Relaxed structures: Fm-3m NaBr(110) on R-3 CaSnO3(01-12)

4 cells of NaBr(110) on 3 of CaSnO3(01-12), with [001] along [01-1-1]; the film is strained by +1.8% and −0.9% in the plane and +0.1% along its normal. The learned potential PET-MAD placed the film on the substrate, for up to three pairs of terminations. DFT then relaxed up to 6 Å on each side of the interface, with the rest of the substrate held and the rest of the film rigid, and the same atoms of each slab alone.

The interface (36 Br, 30 Ca, 36 Na, 90 O and 30 Sn atoms), relaxed in r2SCAN+rVV10:
222
Lattice="0 5.9958 0 -16.5107 0 0 0 0 51.2" pbc="T T F"
O -15.893 4.533 6.751
O -10.389 4.533 6.751
O -4.886 4.533 6.751
O -14.823 1.416 7.026
O -9.319 1.416 7.026
O -3.816 1.416 7.026
Ca -13.906 3.558 7.031
Ca -8.402 3.558 7.031
Ca -2.899 3.558 7.031
Sn -16.467 0.306 7.401
Sn -10.964 0.306 7.401
Sn -5.46 0.306 7.401
O -12.169 1.908 7.826
O -6.665 1.908 7.826
O -1.162 1.908 7.826
O -12.708 5.287 8.084
O -7.205 5.287 8.084
O -1.701 5.287 8.084
Sn -13.782 0.902 8.783
Sn -8.279 0.902 8.783
Sn -2.775 0.902 8.783
Ca -11.048 3.626 8.898
Ca -5.545 3.626 8.898
Ca -0.041 3.626 8.898
O -15.557 5.937 9.213
O -10.053 5.937 9.213
O -4.55 5.937 9.213
O -14.406 2.862 9.333
O -8.903 2.862 9.333
O -3.399 2.862 9.333
O -13.08 0.979 10.721
O -7.576 0.979 10.721
O -2.072 0.979 10.721
O -11.963 3.858 11.001
O -6.46 3.858 11.001
O -0.956 3.858 11.001
Ca -11.028 0.103 11.204
Ca -5.524 0.103 11.204
Ca -0.021 0.103 11.204
Sn -13.761 2.901 11.282
Sn -8.258 2.901 11.282
Sn -2.754 2.901 11.282
O -14.883 4.468 11.979
O -9.379 4.468 11.979
O -3.876 4.468 11.979
O -15.387 1.834 12.154
O -9.883 1.834 12.154
O -4.38 1.834 12.154
Sn -11.007 3.411 12.841
Sn -5.504 3.411 12.841
Sn 0 3.411 12.841
Ca -13.759 0.2 12.974
Ca -8.255 0.2 12.974
Ca -2.752 0.2 12.974
O -12.797 2.445 13.132
O -7.294 2.445 13.132
O -1.79 2.445 13.132
O -11.673 5.351 13.391
O -6.17 5.351 13.391
O -0.666 5.351 13.391
O -15.845 3.477 14.783
O -10.341 3.477 14.783
O -4.838 3.477 14.783
O -14.721 0.387 15.042
O -9.217 0.387 15.042
O -3.713 0.387 15.042
Ca -13.759 2.633 15.2
Ca -8.255 2.633 15.2
Ca -2.752 2.633 15.2
Sn -11.007 5.417 15.334
Sn -5.504 5.417 15.334
Sn 0 5.417 15.334
O -12.131 0.999 16.02
O -6.628 0.999 16.02
O -1.124 0.999 16.02
O -12.635 4.36 16.196
O -7.131 4.36 16.196
O -1.628 4.36 16.196
Sn -13.759 5.937 16.883
Sn -8.255 5.937 16.883
Sn -2.752 5.937 16.883
Ca -11.007 2.726 17.016
Ca -5.504 2.726 17.016
Ca 0 2.726 17.016
O -15.549 4.971 17.174
O -10.046 4.971 17.174
O -4.542 4.971 17.174
O -14.425 1.881 17.433
O -8.921 1.881 17.433
O -3.418 1.881 17.433
O -13.093 0.007 18.825
O -7.589 0.007 18.825
O -2.086 0.007 18.825
O -11.969 2.913 19.084
O -6.465 2.913 19.084
O -0.962 2.913 19.084
Ca -11.007 5.158 19.242
Ca -5.504 5.158 19.242
Ca 0 5.158 19.242
Sn -13.759 1.947 19.376
Sn -8.255 1.947 19.376
Sn -2.752 1.947 19.376
O -14.883 3.524 20.062
O -9.379 3.524 20.062
O -3.876 3.524 20.062
O -15.387 0.89 20.238
O -9.883 0.89 20.238
O -4.38 0.89 20.238
Sn -16.499 2.458 20.925
Sn -11.01 2.459 20.925
Sn -5.502 2.462 20.938
Ca -2.739 5.24 21.023
Ca -13.754 5.253 21.025
Ca -8.238 5.254 21.005
O -12.803 1.499 21.212
O -7.3 1.52 21.235
O -1.788 1.499 21.212
O -11.688 4.405 21.481
O -6.161 4.404 21.503
O -0.657 4.408 21.472
O -15.821 2.498 22.846
O -10.381 2.496 22.853
O -4.815 2.517 22.874
O -9.213 5.462 22.994
O -14.68 5.447 23.06
O -3.685 5.458 23.075
Ca -13.689 1.677 23.324
Ca -8.281 1.725 23.327
Ca -2.714 1.666 23.268
Sn -16.468 4.477 23.392
Sn -11.017 4.475 23.413
Sn -5.463 4.469 23.433
O -12.07 0.057 24.23
O -6.554 0.066 24.193
O -1.073 0.07 24.176
O -1.614 3.408 24.197
O -12.62 3.433 24.333
O -7.088 3.435 24.326
Sn -8.299 5.015 24.771
Sn -13.807 4.992 24.919
Sn -2.727 4.963 24.86
Ca -16.356 1.855 25.139
O -15.516 3.95 25.125
O -9.924 3.901 25.064
Ca -5.372 1.841 25.211
O -4.451 3.952 25.194
Ca -10.905 1.885 25.29
O -8.959 0.676 25.61
O -14.399 0.783 25.582
O -3.427 0.599 25.779
Na -4.877 5.121 27.208
Br -1.769 3.74 27.49
Na -2.219 0.875 27.704
Br -13.688 3.824 27.655
Na -9.514 0.072 27.811
Na -13.959 0.831 27.794
Br -5.809 2.569 27.96
Br -9.879 3.014 28.001
Br -16.248 0.675 29.492
Na -16.058 3.685 29.573
Br -11.944 0.408 29.825
Br -3.738 0.102 29.894
Na -7.833 2.981 29.949
Na -3.755 3.142 29.947
Na -11.88 3.424 29.91
Br -7.762 5.957 29.953
Br -1.578 3.32 31.839
Br -14.087 3.401 31.828
Na -9.873 0.243 31.917
Na -1.616 0.32 31.891
Na -14.023 0.407 31.873
Na -5.775 0.177 31.964
Br -9.902 3.239 32.014
Br -5.743 3.169 31.995
Br -16.079 0.289 34.009
Br -11.951 0.289 34.009
Br -7.824 0.289 34.009
Br -3.696 0.289 34.009
Na -16.079 3.287 34.009
Na -11.951 3.287 34.009
Na -7.824 3.287 34.009
Na -3.696 3.287 34.009
Na -14.015 0.289 36.094
Na -9.887 0.289 36.094
Na -5.76 0.289 36.094
Na -1.632 0.289 36.094
Br -14.015 3.287 36.094
Br -9.887 3.287 36.094
Br -5.76 3.287 36.094
Br -1.632 3.287 36.094
Br -16.079 0.289 38.179
Br -11.951 0.289 38.179
Br -7.824 0.289 38.179
Br -3.696 0.289 38.179
Na -16.079 3.287 38.179
Na -11.951 3.287 38.179
Na -7.824 3.287 38.179
Na -3.696 3.287 38.179
Na -14.018 0.288 40.233
Na -9.89 0.288 40.233
Na -5.762 0.288 40.233
Na -1.635 0.288 40.233
Br -14.014 3.286 40.283
Br -9.887 3.286 40.283
Br -5.759 3.286 40.283
Br -1.631 3.286 40.283
Br -16.08 0.288 42.321
Br -11.953 0.288 42.321
Br -7.825 0.288 42.321
Br -3.697 0.288 42.321
Na -16.072 3.288 42.444
Na -11.944 3.288 42.444
Na -7.816 3.288 42.444
Na -3.689 3.288 42.444
Na -14.019 0.29 44.257
Na -9.892 0.29 44.257
Na -5.764 0.29 44.257
Na -1.636 0.29 44.257
Br -14.009 3.285 44.473
Br -9.881 3.285 44.473
Br -5.753 3.285 44.473
Br -1.626 3.285 44.473

The strained slab of Fm-3m NaBr(110) alone (36 Br and 36 Na atoms), relaxed in r2SCAN+rVV10:
72
Lattice="0 5.9958 0 -16.5107 0 0 0 0 30.24" pbc="T T F"
Br -13.998 3.278 6.742
Br -9.87 3.278 6.742
Br -5.743 3.278 6.742
Br -1.615 3.278 6.742
Na -14.006 0.282 6.955
Na -9.878 0.282 6.955
Na -5.75 0.282 6.955
Na -1.623 0.282 6.955
Na -16.063 3.279 8.77
Na -11.935 3.279 8.77
Na -7.808 3.279 8.77
Na -3.68 3.279 8.77
Br -16.067 0.281 8.893
Br -11.94 0.281 8.893
Br -7.812 0.281 8.893
Br -3.684 0.281 8.893
Br -14.001 3.28 10.934
Br -9.873 3.28 10.934
Br -5.745 3.28 10.934
Br -1.618 3.28 10.934
Na -14.002 0.282 10.978
Na -9.875 0.282 10.978
Na -5.747 0.282 10.978
Na -1.619 0.282 10.978
Br -16.065 0.283 13.034
Br -11.938 0.283 13.034
Br -7.81 0.283 13.034
Br -3.682 0.283 13.034
Na -16.065 3.281 13.034
Na -11.938 3.281 13.034
Na -7.81 3.281 13.034
Na -3.682 3.281 13.034
Na -14.002 0.283 15.119
Na -9.874 0.283 15.119
Na -5.746 0.283 15.119
Na -1.619 0.283 15.119
Br -14.002 3.281 15.119
Br -9.874 3.281 15.119
Br -5.746 3.281 15.119
Br -1.619 3.281 15.119
Br -16.065 0.283 17.204
Br -11.938 0.283 17.204
Br -7.81 0.283 17.204
Br -3.682 0.283 17.204
Na -16.065 3.281 17.204
Na -11.938 3.281 17.204
Na -7.81 3.281 17.204
Na -3.682 3.281 17.204
Na -14.004 0.283 19.258
Na -9.876 0.283 19.258
Na -5.749 0.283 19.258
Na -1.621 0.283 19.258
Br -14.001 3.28 19.307
Br -9.873 3.28 19.307
Br -5.745 3.28 19.307
Br -1.618 3.28 19.307
Br -16.067 0.282 21.346
Br -11.939 0.282 21.346
Br -7.811 0.282 21.346
Br -3.683 0.282 21.346
Na -16.058 3.283 21.469
Na -11.931 3.283 21.469
Na -7.803 3.283 21.469
Na -3.675 3.283 21.469
Na -14.006 0.284 23.282
Na -9.878 0.284 23.282
Na -5.75 0.284 23.282
Na -1.623 0.284 23.282
Br -13.995 3.279 23.498
Br -9.867 3.279 23.498
Br -5.74 3.279 23.498
Br -1.612 3.279 23.498
